Relaxed structures from a DFT study of these cases:
- N on O's site with added H near the interface of amorphous Al2O3 on amorphous InGaZn4O7
- N on O's site near the interface of amorphous Al2O3 on amorphous InGaZn4O7

They can include metastable forms and reference structures, such as a clean host or a free molecule. Learned potentials proposed many of the starting structures, and made any amorphous part.

A periodic cell (Al52Ga11HIn11NO154Zn44, charge +2), relaxed in r2SCAN:
274
Lattice="11 0 0 0 11 0 0 0 25.5228" pbc="T T T"
O 2.184 0.323 0.011
Zn 0.548 1.337 0.09
O 5.474 3.887 0.079
O 8.572 7.794 0.184
Al 10.682 4.603 0.331
Zn 2.314 6.932 0.307
Zn 10.54 7.917 0.439
Zn 5.097 8.623 0.391
Ga 6.62 0.516 0.523
In 7.583 5.872 0.629
O 6.999 9.753 0.614
O 3.212 8.814 0.762
Zn 8.631 2.359 1.351
O 3.014 5.591 1.44
O 6.005 7.207 1.47
O 10.417 1.578 1.744
O 3.959 1.915 1.653
O 7.737 4.009 1.969
O 6.822 1.433 2.135
In 5.678 3.237 2.09
O 10.834 4.486 2.123
O 0.872 7.607 2.131
In 7.759 8.484 2.141
Zn 4.499 6.426 2.419
Zn 1.354 5.707 2.553
O 8.631 6.607 2.567
Zn 2.433 8.848 2.584
Zn 10.747 10.886 2.597
Ga 3.063 0.931 2.949
O 9.574 9.392 2.93
O 1.684 10.632 2.963
Zn 0.343 2.772 3.091
O 4.879 4.72 3.351
In 8.899 4.806 3.595
Zn 10.514 7.726 3.555
O 3.829 7.845 3.629
O 4.396 10.833 3.604
O 7.03 9.681 3.699
Zn 6.277 0.589 3.793
O 2.132 2.361 3.757
O 1.956 5.462 4.438
Zn 5.273 8.969 4.352
Ga 8.745 10.227 4.54
O 10.378 0.304 4.64
O 5.041 2.209 4.738
O 10.252 3.419 4.666
In 3.376 3.772 4.7
Zn 5.826 5.648 4.843
O 0.94 8.396 4.93
Zn 1.105 10.368 4.947
O 9.837 6.354 4.993
O 7.444 4.564 5.108
Zn 2.63 7.288 5.091
O 7.766 0.691 5.348
Zn 4.286 0.526 5.516
O 6.437 7.347 5.453
In 0.365 4.891 5.722
Zn 9.588 1.759 5.757
Ga 8.228 7.224 5.806
O 9.021 8.931 5.805
O 2.477 0.163 6.118
O 4.649 4.638 6.125
O 5.186 9.876 6.103
In 6.349 3.144 6.18
O 1.794 3.525 6.601
In 10.82 8.014 6.702
O 3.41 7.754 6.803
Zn 1.566 1.591 6.949
Zn 6.775 10.815 6.852
H 8.634 3.922 6.968
O 8.648 2.966 7.159
Zn 5.418 8.238 7.206
O 5.827 1.497 7.397
O 0.793 6.154 7.39
Zn 2.893 9.607 7.371
O 10.749 1.3 7.502
N 8.928 7.13 7.591
O 0.989 9.268 7.78
Zn 4.723 5.165 7.967
O 8.953 5.72 8.051
Zn 2.49 6.894 8.249
O 6.375 4.116 8.272
Ga 2.011 3.819 8.44
O 6.733 9.614 8.383
O 5.587 6.822 8.529
Zn 4.28 1.159 8.575
Zn 9.985 2.648 8.638
Zn 0.155 10.743 8.618
O 2.586 2.096 8.827
Zn 6.828 2.393 8.937
O 3.902 10.289 8.907
Zn 7.223 5.673 9.012
Zn 10.64 5.768 8.989
O 3.126 5.089 9.102
In 8.332 8.548 9.128
O 0.346 3.921 9.346
O 9.539 10.174 9.629
O 8.559 2.177 9.995
O 2.545 7.639 9.981
O 5.621 1.353 10.08
Zn 5.725 10.247 10.071
O 1.21 10.973 10.249
O 10.541 7.03 10.4
O 7.54 7.059 10.409
Zn 5.462 7.335 10.385
Ga 8.613 0.4 10.734
In 2.884 9.627 10.687
In 2.142 1.701 10.968
Ga 1.193 7.263 11.146
Zn 3.476 5.115 11.205
O 4.817 8.902 11.287
O 7.253 10.379 11.288
Ga 8.298 3.423 11.428
O 6.536 3.844 11.367
Zn 0.382 4.383 11.402
Zn 10.812 9.998 11.398
Ga 5.293 2.424 11.504
O 3.635 3.195 11.497
O 9.486 4.779 11.625
Zn 8.976 7.006 11.736
O 3.455 0.329 11.866
O 4.947 6.157 11.916
O 9.871 0.55 12.026
O 1.233 8.853 12.047
O 1.704 5.7 12.056
O 0.741 2.674 12.172
O 9.419 8.737 12.594
Zn 6.423 5.309 12.795
O 8.386 2.455 13.001
Zn 4.744 7.857 13
Zn 7.729 9.627 13.009
O 5.571 1.599 13.211
Ga 10.214 1.975 13.173
Al 4.065 0.486 13.484
O 8.036 6.244 13.518
Zn 9.679 5.273 13.701
Zn 0.012 8.607 13.678
O 2.995 7.496 13.841
Al 1.98 6.034 14.008
O 0.164 6.657 14.113
O 6.397 8.34 14.072
Ga 7.021 2.353 14.237
Zn 1.598 2.65 14.158
Zn 4.296 3.226 14.169
O 2.723 4.394 14.217
O 10.449 3.685 14.336
O 6.192 4.07 14.336
O 4.231 9.922 14.348
O 0.232 1.189 14.405
O 3.182 1.611 14.403
O 7.209 10.684 14.594
Al 7.611 7.302 14.937
O 1.242 9.585 14.852
Al 2.855 8.856 14.95
Al 5.809 9.762 15.259
Al 0.37 10.963 15.578
O 7.784 1.877 15.829
O 9.132 7.78 15.779
O 1.708 5.98 15.887
O 9.702 10.389 15.947
Al 8.125 0.167 16.01
O 4.306 5.7 15.988
Al 0.077 6.734 15.972
Al 10.719 3.758 16.076
Al 2.885 4.484 16.133
Al 5.873 4.786 16.074
O 1.454 3.248 16.228
O 4.623 3.25 16.179
O 6.805 6.383 16.172
O 10.055 5.393 16.514
O 5.332 0.149 16.553
O 3.19 8.357 16.592
O 6.449 8.909 16.683
O 7.368 4.162 17
Al 9.731 8.941 16.977
O 0.871 0.536 17.078
Al 4.837 1.775 17.125
O 0.328 8.165 17.06
O 9.828 2.869 17.239
Al 3.556 6.503 17.433
Al 1.604 1.997 17.519
Al 8.559 5.34 17.542
Al 7.941 2.538 17.566
O 7.736 0.016 17.749
Al 6.443 7.455 17.778
Al 1.913 8.626 17.834
O 3.273 1.53 17.927
O 3.023 4.752 17.901
Al 6.086 10.246 17.988
O 6.161 2.323 18.228
O 5.072 6.504 18.414
O 7.817 6.613 18.529
O 2.451 7.194 18.637
O 9.472 9.424 18.665
O 2.214 10.029 18.82
O 1.089 2.948 18.91
O 5.943 8.8 19.048
O 8.784 1.908 19.114
Al 10.201 3.072 19.101
O 9.183 4.58 19.093
Al 3.32 0.335 19.239
O 5.082 0.127 19.324
Al 8.939 0.142 19.251
Al 2.495 4.193 19.464
Al 5.739 3.108 19.731
O 3.934 3.129 20.081
O 6.472 4.699 20.061
O 1.133 5.303 20.06
Al 5.204 5.934 20.089
O 0.726 8.408 20.128
Al 9.999 8.507 20.065
Al 8.192 5.629 20.151
O 10.667 0.251 20.26
Al 2.023 6.966 20.334
Al 1.179 10.142 20.411
O 9.327 7.002 20.471
O 3.571 5.602 20.628
Al 5.025 8.656 20.565
O 7.742 10.8 20.557
O 2.439 0.427 20.779
Al 6.094 0.354 20.868
O 10.532 3.035 20.94
O 3.296 8.357 20.974
O 5.881 2.076 21.155
O 5.854 7.175 21.187
Al 0.569 4.371 21.409
O 9.523 9.195 21.65
Al 10.728 1.432 21.665
O 5.289 9.989 21.664
Al 4.219 2.649 21.835
O 2.188 3.763 22.034
O 8.366 5.559 22.03
O 1.826 6.653 22.136
Al 9.017 7.308 22.196
Al 8.395 10.486 22.228
O 0.956 10.06 22.357
O 9.218 1.137 22.519
Al 3.285 5.361 22.494
Al 2.343 0.321 22.571
Al 2.96 8.095 22.742
O 3.942 1.164 22.776
O 4.707 4.112 22.78
O 1.047 1.611 22.944
O 6.825 0.326 22.994
O 10.8 4.82 22.957
O 7.627 7.967 23.01
Al 5.967 7.251 23.083
O 4.202 6.858 23.161
Al 8.97 4.581 23.325
O 10.421 7.502 23.291
O 7.557 3.393 23.385
Al 10.611 9.321 23.375
Al 5.066 10.573 23.388
Al 7.879 1.669 23.54
O 3.256 9.86 23.495
Al 1.617 3.284 23.747
Al 0.809 6.376 23.651
Al 6.044 4.248 23.943
O 8.965 9.97 23.903
O 2.276 5.116 24.078
O 5.76 8.887 24.116
O 6.524 5.909 24.209
O 1.921 7.884 24.219
Al 7.7 8.918 24.562
O 2.985 2.748 24.729
Al 2.123 9.577 25.013
O 5.044 0.426 25.081
O 0.375 3.184 25.081
O 9.081 4.766 25.103
O 0.296 9.567 25.099
O 7.976 1.49 25.275
O 0.364 6.167 25.439
Al 3.614 1.37 25.516
Zn 3.539 4.402 25.516

A periodic cell (Al52Ga11HIn11NO154Zn44, charge +1, net moment 1 μB), relaxed in r2SCAN:
274
Lattice="11 0 0 0 11 0 0 0 25.5228" pbc="T T T"
O 2.16 0.311 -0.002
Al 3.599 1.346 0.038
Zn 3.533 4.393 0.04
Zn 0.532 1.316 0.191
O 5.489 3.908 0.17
O 8.536 7.75 0.161
Al 10.665 4.569 0.343
Zn 2.21 6.958 0.405
Zn 10.488 7.89 0.416
Zn 5.066 8.622 0.379
Ga 6.623 0.496 0.5
O 6.984 9.727 0.593
In 7.534 5.805 0.655
O 3.189 8.828 0.8
Zn 8.603 2.301 1.41
O 5.981 7.186 1.434
O 2.959 5.574 1.464
O 3.934 1.881 1.694
O 10.406 1.538 1.825
O 6.836 1.377 2.11
O 7.713 3.955 2.058
O 10.822 4.458 2.136
O 0.867 7.579 2.083
In 7.733 8.435 2.12
In 5.643 3.186 2.267
Zn 4.445 6.48 2.381
O 8.652 6.571 2.524
Zn 1.328 5.674 2.627
Zn 2.358 8.869 2.645
Zn 10.736 10.875 2.777
Ga 3.058 0.946 3.046
O 9.537 9.349 2.953
O 1.687 10.668 3.046
Zn 0.344 2.761 3.15
O 4.836 4.841 3.379
Zn 10.501 7.68 3.52
In 8.963 4.79 3.581
O 3.792 7.863 3.64
O 6.965 9.555 3.686
O 4.43 10.925 3.735
Zn 6.357 0.528 3.774
O 2.158 2.418 3.811
Zn 5.185 9.022 4.4
O 5.312 2.409 4.454
O 1.847 5.442 4.512
Ga 8.689 10.017 4.603
O 10.187 3.313 4.672
In 3.329 3.887 4.74
O 10.345 0.136 4.779
Zn 5.73 5.808 4.814
O 0.963 8.402 4.803
O 9.935 6.313 4.976
Zn 2.575 7.248 5.095
O 7.537 4.967 5.187
Zn 1.135 10.359 5.181
O 7.726 0.486 5.313
Zn 4.441 0.739 5.587
O 6.437 7.382 5.58
Zn 9.546 1.623 5.787
O 8.961 8.676 5.835
In 0.212 4.79 5.924
Ga 8.22 6.824 5.859
O 2.596 0.356 6.102
In 6.396 3.3 6.068
O 4.677 4.666 6.143
O 5.094 9.884 6.175
In 10.833 8.031 6.578
O 1.881 3.621 6.678
O 3.412 7.784 6.759
Zn 6.711 10.841 6.862
Zn 1.602 1.689 6.963
O 8.203 2.566 6.968
O 5.563 1.565 7.139
H 8.671 3.451 7.124
Zn 5.447 8.213 7.16
Zn 3.049 9.695 7.258
O 0.823 6.344 7.381
O 0.962 9.576 7.353
O 10.777 1.459 7.532
O 9.794 4.432 7.554
N 8.836 6.936 7.74
Zn 4.829 5.174 8.006
O 6.546 4.243 8.227
Zn 2.541 6.904 8.204
O 6.835 9.683 8.395
Ga 2.113 3.892 8.521
O 5.598 6.883 8.539
Zn 4.287 1.208 8.566
Zn 0.21 10.831 8.564
Zn 6.983 2.439 8.735
Zn 10.19 2.866 8.696
Zn 7.386 5.91 8.688
Zn 10.419 5.811 8.761
O 2.626 2.148 8.886
O 3.952 10.329 8.908
O 3.255 5.162 9.134
In 8.427 8.598 9.134
O 0.569 4.063 9.533
O 9.617 10.229 9.606
O 5.764 1.459 9.929
O 2.478 7.738 9.886
O 8.68 2.269 9.962
Zn 5.769 10.272 10.035
O 1.247 10.996 10.216
O 10.511 7.014 10.262
O 7.583 7.114 10.383
Zn 5.56 7.338 10.406
Ga 8.666 0.482 10.683
In 2.921 9.647 10.658
In 2.161 1.742 10.973
Ga 1.157 7.269 11.038
Zn 3.514 5.141 11.216
O 4.854 8.921 11.266
O 7.295 10.469 11.258
Ga 5.377 2.449 11.415
Ga 8.344 3.485 11.391
O 6.582 3.886 11.371
Zn 10.85 10.039 11.37
O 3.71 3.215 11.522
Zn 0.44 4.439 11.456
O 9.527 4.838 11.664
Zn 8.997 6.992 11.707
O 3.511 0.359 11.809
O 4.975 6.189 11.935
O 9.897 0.57 12.018
O 1.22 8.836 11.998
O 1.747 5.787 12.055
O 0.776 2.696 12.21
O 9.431 8.729 12.564
Zn 6.453 5.324 12.79
O 8.416 2.494 12.97
Zn 4.756 7.891 12.986
Zn 7.756 9.66 12.965
O 5.622 1.606 13.141
Ga 10.232 2 13.166
Al 4.117 0.515 13.43
O 8.042 6.261 13.531
Zn 0.037 8.604 13.637
Zn 9.686 5.299 13.719
O 3.023 7.535 13.856
Al 2.009 6.074 14.004
Zn 4.306 3.263 14.082
O 0.189 6.672 14.137
O 6.41 8.367 14.057
Ga 7.044 2.364 14.195
Zn 1.614 2.653 14.163
O 2.726 4.421 14.208
O 3.217 1.636 14.34
O 10.454 3.709 14.347
O 6.197 4.072 14.325
O 4.247 9.959 14.327
O 0.224 1.212 14.421
O 7.229 10.696 14.577
O 1.248 9.605 14.825
Al 7.608 7.323 14.933
Al 2.87 8.899 14.949
Al 5.823 9.779 15.238
Al 0.371 10.966 15.569
O 7.787 1.89 15.809
O 9.116 7.793 15.791
O 1.752 6.004 15.909
O 9.706 10.401 15.95
Al 8.131 0.181 15.999
O 4.317 5.704 15.988
Al 0.117 6.739 15.987
O 4.603 3.256 16.148
Al 10.731 3.768 16.078
Al 2.919 4.468 16.123
Al 5.881 4.793 16.054
O 1.468 3.25 16.221
O 6.799 6.396 16.163
O 5.339 0.163 16.537
O 10.082 5.408 16.533
O 3.191 8.392 16.593
O 6.429 8.916 16.673
O 7.379 4.174 16.981
Al 9.73 8.949 16.973
O 0.891 0.53 17.067
Al 4.834 1.788 17.101
O 0.334 8.185 17.055
O 9.834 2.875 17.234
Al 3.533 6.497 17.42
Al 1.609 1.998 17.513
Al 7.943 2.549 17.55
Al 8.565 5.352 17.538
O 7.734 0.016 17.738
Al 6.428 7.458 17.768
Al 1.918 8.636 17.837
O 3.277 1.531 17.919
O 3.029 4.74 17.902
Al 6.078 10.251 17.977
O 6.156 2.339 18.206
O 5.053 6.515 18.41
O 7.801 6.61 18.526
O 2.437 7.191 18.633
O 9.467 9.421 18.663
O 2.216 10.031 18.83
O 1.087 2.944 18.902
O 5.935 8.806 19.043
O 8.78 1.907 19.099
Al 10.199 3.071 19.099
O 9.175 4.578 19.089
Al 8.934 0.141 19.247
Al 3.319 0.345 19.244
O 5.082 0.136 19.318
Al 2.494 4.189 19.469
Al 5.73 3.098 19.723
O 6.459 4.691 20.049
O 3.928 3.11 20.084
O 1.125 5.291 20.069
Al 8.178 5.621 20.148
Al 5.191 5.927 20.078
O 0.72 8.403 20.128
Al 9.992 8.501 20.064
O 10.662 0.247 20.255
Al 2.018 6.956 20.339
Al 1.175 10.137 20.416
O 9.315 6.995 20.464
O 3.563 5.58 20.626
Al 5.019 8.644 20.562
O 7.739 10.796 20.553
O 2.434 0.423 20.783
Al 6.091 0.346 20.868
O 10.531 3.023 20.934
O 3.291 8.336 20.982
O 5.883 2.069 21.148
O 5.847 7.162 21.176
Al 0.563 4.356 21.426
O 9.515 9.186 21.646
Al 10.728 1.423 21.668
O 5.281 9.981 21.656
Al 4.222 2.632 21.84
O 2.184 3.748 22.042
O 8.364 5.54 22.023
O 1.821 6.634 22.144
Al 9.015 7.29 22.194
Al 8.388 10.475 22.228
O 0.942 10.057 22.353
O 9.215 1.125 22.517
Al 3.276 5.332 22.508
Al 2.335 0.311 22.579
O 3.943 1.142 22.766
O 4.699 4.082 22.805
Al 2.959 8.066 22.759
O 1.049 1.606 22.936
O 6.819 0.317 22.992
O 10.778 4.797 22.968
O 7.617 7.944 22.997
Al 5.962 7.218 23.078
O 4.202 6.825 23.154
Al 8.939 4.571 23.343
O 10.424 7.486 23.279
O 7.531 3.373 23.398
Al 10.603 9.306 23.372
Al 5.05 10.561 23.386
Al 7.881 1.655 23.548
O 3.242 9.84 23.497
Al 0.811 6.349 23.666
Al 1.626 3.256 23.773
O 8.95 9.945 23.897
Al 6.018 4.215 23.996
O 2.264 5.083 24.088
O 5.741 8.865 24.1
O 6.525 5.877 24.199
O 1.932 7.85 24.243
Al 7.681 8.889 24.554
O 3.009 2.732 24.749
Al 2.108 9.558 25.025
O 5.028 0.412 25.082
O 0.382 3.149 25.111
O 9.054 4.718 25.128
O 0.283 9.531 25.088
O 7.999 1.467 25.275
O 0.322 6.136 25.43

A periodic cell (Al52Ga11HIn11NO154Zn44, charge +3, net moment 1 μB), relaxed in r2SCAN:
274
Lattice="11 0 0 0 11 0 0 0 25.5228" pbc="T T T"
O 2.184 0.304 0.014
Al 3.624 1.335 0.017
Zn 0.552 1.327 0.112
Zn 3.599 4.349 0.071
Zn 2.404 6.821 0.143
O 5.588 3.964 0.157
Al 10.65 4.604 0.33
O 8.531 7.646 0.278
Zn 5.073 8.628 0.355
Ga 6.662 0.495 0.495
In 7.359 5.726 0.504
Zn 10.547 7.904 0.454
O 6.999 9.716 0.579
O 3.193 8.774 0.74
Zn 8.626 2.363 1.342
O 2.997 5.594 1.435
O 5.99 7.164 1.419
O 3.982 1.905 1.67
O 10.434 1.617 1.78
O 7.766 4.075 2.012
O 6.9 1.414 2.094
In 7.705 8.465 2.124
O 10.784 4.535 2.15
O 0.788 7.621 2.164
In 5.712 3.202 2.279
Zn 4.444 6.513 2.404
Zn 1.352 5.759 2.547
Zn 2.347 8.86 2.527
Zn 10.706 10.923 2.655
O 9.527 9.432 2.87
Ga 3.073 0.961 2.986
O 1.687 10.679 2.965
Zn 0.365 2.768 3.129
O 8.468 6.837 3.241
O 4.849 4.847 3.34
In 9.024 4.759 3.575
Zn 10.509 7.815 3.616
O 3.773 7.935 3.593
O 6.948 9.661 3.657
O 4.414 0.005 3.791
Zn 6.356 0.631 3.804
O 2.181 2.413 3.801
O 5.502 2.469 4.444
O 1.995 5.471 4.426
Zn 5.206 9.037 4.392
Ga 8.692 10.099 4.539
O 10.341 0.197 4.715
O 10.246 3.329 4.701
In 3.437 3.839 4.686
Zn 5.702 5.731 4.856
O 0.965 8.478 4.957
Zn 1.157 10.438 4.955
O 7.562 4.973 5.136
O 10.081 6.277 5.093
Ga 8.135 6.971 5.137
Zn 2.618 7.317 5.066
O 7.739 0.512 5.378
O 6.336 7.408 5.465
Zn 4.404 0.708 5.633
O 8.96 8.618 5.614
In 0.437 4.811 5.735
Zn 9.502 1.623 5.842
O 2.52 0.21 6.13
In 6.573 3.297 6.172
O 4.71 4.591 6.156
O 5.071 9.849 6.186
O 1.882 3.548 6.634
In 10.772 7.932 6.597
O 3.409 7.744 6.776
Zn 6.684 10.834 6.886
Zn 1.621 1.627 6.962
O 5.494 1.552 7.118
O 8.341 2.557 7.221
Zn 5.536 8.152 7.182
Zn 3.209 9.657 7.239
O 0.825 6.146 7.402
O 10.803 1.378 7.493
O 0.936 9.291 7.816
Zn 4.729 5.046 8.032
O 8.852 6.129 7.995
N 9.177 7.464 8.014
Zn 2.608 6.794 8.199
O 6.421 4.123 8.318
O 6.663 9.621 8.386
Zn 9.844 2.725 8.509
Ga 1.938 3.853 8.488
Zn 4.239 1.267 8.593
O 5.502 6.784 8.564
H 1.219 8.758 8.603
Zn 0.149 10.893 8.662
Zn 6.981 2.325 8.757
O 2.529 2.149 8.909
Zn 10.635 5.846 8.937
O 3.848 10.388 8.94
Zn 7.19 5.724 9.024
O 3.109 5.089 9.159
O 0.224 3.975 9.285
In 8.193 8.751 9.469
O 2.197 7.852 9.735
O 9.571 10.302 9.655
O 5.735 1.398 9.964
Zn 5.627 10.281 10.046
O 8.611 2.218 10.069
O 1.171 0.002 10.312
Zn 5.429 7.292 10.42
O 7.469 7.036 10.486
O 10.501 6.958 10.459
In 2.845 9.656 10.698
Ga 8.615 0.469 10.78
In 2.139 1.72 11.024
Ga 1.154 7.278 11.139
O 7.313 10.226 11.148
Zn 3.471 5.063 11.294
O 4.746 8.873 11.255
Ga 5.356 2.425 11.438
Ga 8.286 3.47 11.446
O 6.528 3.889 11.377
Zn 0.335 4.42 11.378
O 3.682 3.165 11.515
Zn 10.796 10.032 11.467
O 9.465 4.816 11.69
O 3.525 0.346 11.807
Zn 8.956 6.928 11.778
O 1.712 5.723 12.021
O 4.908 6.156 11.964
O 0.679 2.695 12.138
O 1.232 8.852 12.062
O 9.752 0.482 12.189
O 9.411 8.697 12.575
Zn 6.41 5.32 12.821
O 8.381 2.505 13.019
Zn 4.726 7.87 13.018
Zn 7.755 9.628 13.006
O 5.627 1.56 13.136
Ga 10.195 1.992 13.206
Al 4.107 0.495 13.439
O 8.014 6.23 13.564
Zn 10.989 8.579 13.693
Zn 9.655 5.26 13.769
O 2.981 7.504 13.853
Al 1.977 6.044 14.035
Zn 4.29 3.249 14.123
O 0.165 6.639 14.137
O 6.385 8.343 14.058
Ga 7.007 2.344 14.23
Zn 1.589 2.656 14.174
O 2.697 4.396 14.205
O 3.2 1.634 14.311
O 6.159 4.051 14.337
O 4.222 9.932 14.324
O 0.266 1.185 14.387
O 10.454 3.672 14.364
O 7.202 10.68 14.571
O 1.221 9.579 14.844
Al 2.841 8.873 14.95
Al 7.584 7.311 14.957
Al 5.797 9.762 15.246
Al 0.357 10.959 15.568
O 7.768 1.868 15.824
O 9.111 7.781 15.785
O 1.721 5.976 15.916
O 9.688 10.389 15.932
Al 8.11 0.159 16.001
O 4.291 5.685 15.981
Al 0.088 6.721 15.999
Al 10.719 3.747 16.103
Al 2.897 4.449 16.14
Al 5.858 4.777 16.075
O 1.455 3.23 16.236
O 4.581 3.236 16.166
O 6.775 6.377 16.175
O 5.323 0.144 16.536
O 10.052 5.385 16.526
O 3.178 8.371 16.59
O 6.443 8.902 16.665
O 7.357 4.15 16.99
Al 9.72 8.943 16.973
O 0.861 0.514 17.072
Al 4.818 1.767 17.118
O 0.317 8.168 17.06
O 9.817 2.849 17.248
Al 3.521 6.49 17.418
Al 1.588 1.974 17.528
Al 8.546 5.326 17.545
Al 7.925 2.523 17.566
O 7.723 0.011 17.743
Al 6.42 7.445 17.77
Al 1.903 8.628 17.834
O 3.258 1.512 17.925
O 3.018 4.733 17.907
Al 6.074 10.238 17.974
O 6.139 2.319 18.22
O 5.04 6.505 18.405
O 7.788 6.592 18.527
O 2.418 7.179 18.626
O 9.459 9.419 18.663
O 2.201 10.021 18.832
O 1.07 2.925 18.915
O 5.927 8.794 19.032
O 8.761 1.895 19.123
Al 10.182 3.052 19.115
O 9.166 4.562 19.095
Al 3.308 0.329 19.247
O 5.07 0.114 19.316
Al 8.927 0.131 19.256
Al 2.476 4.171 19.46
Al 5.713 3.094 19.729
O 3.905 3.101 20.084
O 6.443 4.686 20.059
O 1.115 5.272 20.066
Al 8.17 5.612 20.143
Al 5.178 5.924 20.072
O 0.707 8.393 20.137
Al 9.98 8.498 20.063
O 10.66 0.234 20.264
Al 1.996 6.942 20.325
Al 1.169 10.126 20.416
O 9.3 6.993 20.458
Al 5 8.652 20.542
O 3.553 5.581 20.629
O 7.733 10.778 20.563
O 2.428 0.418 20.793
Al 6.086 0.336 20.854
O 10.521 3.007 20.959
O 3.272 8.344 20.96
O 5.859 2.054 21.15
O 5.83 7.172 21.167
Al 0.559 4.343 21.426
Al 10.733 1.402 21.681
O 9.506 9.171 21.658
O 5.275 9.975 21.655
Al 4.194 2.614 21.828
O 8.37 5.526 22.012
O 2.174 3.751 22.068
O 1.8 6.624 22.131
Al 9.005 7.28 22.185
Al 8.376 10.451 22.241
O 0.938 10.051 22.366
O 9.226 1.086 22.532
Al 3.267 5.344 22.495
Al 2.334 0.304 22.586
Al 2.932 8.087 22.72
O 3.934 1.143 22.794
O 4.673 4.068 22.783
O 6.819 0.305 22.999
O 1.047 1.599 22.979
O 10.787 4.8 22.975
Al 5.934 7.243 23.04
O 7.62 7.904 23.03
O 4.171 6.853 23.152
Al 8.957 4.551 23.312
O 10.393 7.48 23.296
O 7.542 3.358 23.365
Al 10.594 9.298 23.378
Al 5.061 10.557 23.382
Al 7.886 1.641 23.528
O 3.246 9.841 23.494
Al 0.772 6.358 23.638
Al 1.64 3.274 23.787
Al 6.018 4.186 23.908
O 8.941 9.908 23.924
O 2.295 5.117 24.112
O 6.468 5.86 24.103
O 5.75 8.858 24.093
O 1.883 7.883 24.189
Al 7.698 8.834 24.581
O 3.027 2.741 24.763
Al 2.103 9.556 25.005
O 5.056 0.399 25.093
O 0.402 3.189 25.128
O 9.04 4.732 25.103
O 0.277 9.55 25.107
O 8.022 1.475 25.257
O 0.353 6.155 25.44
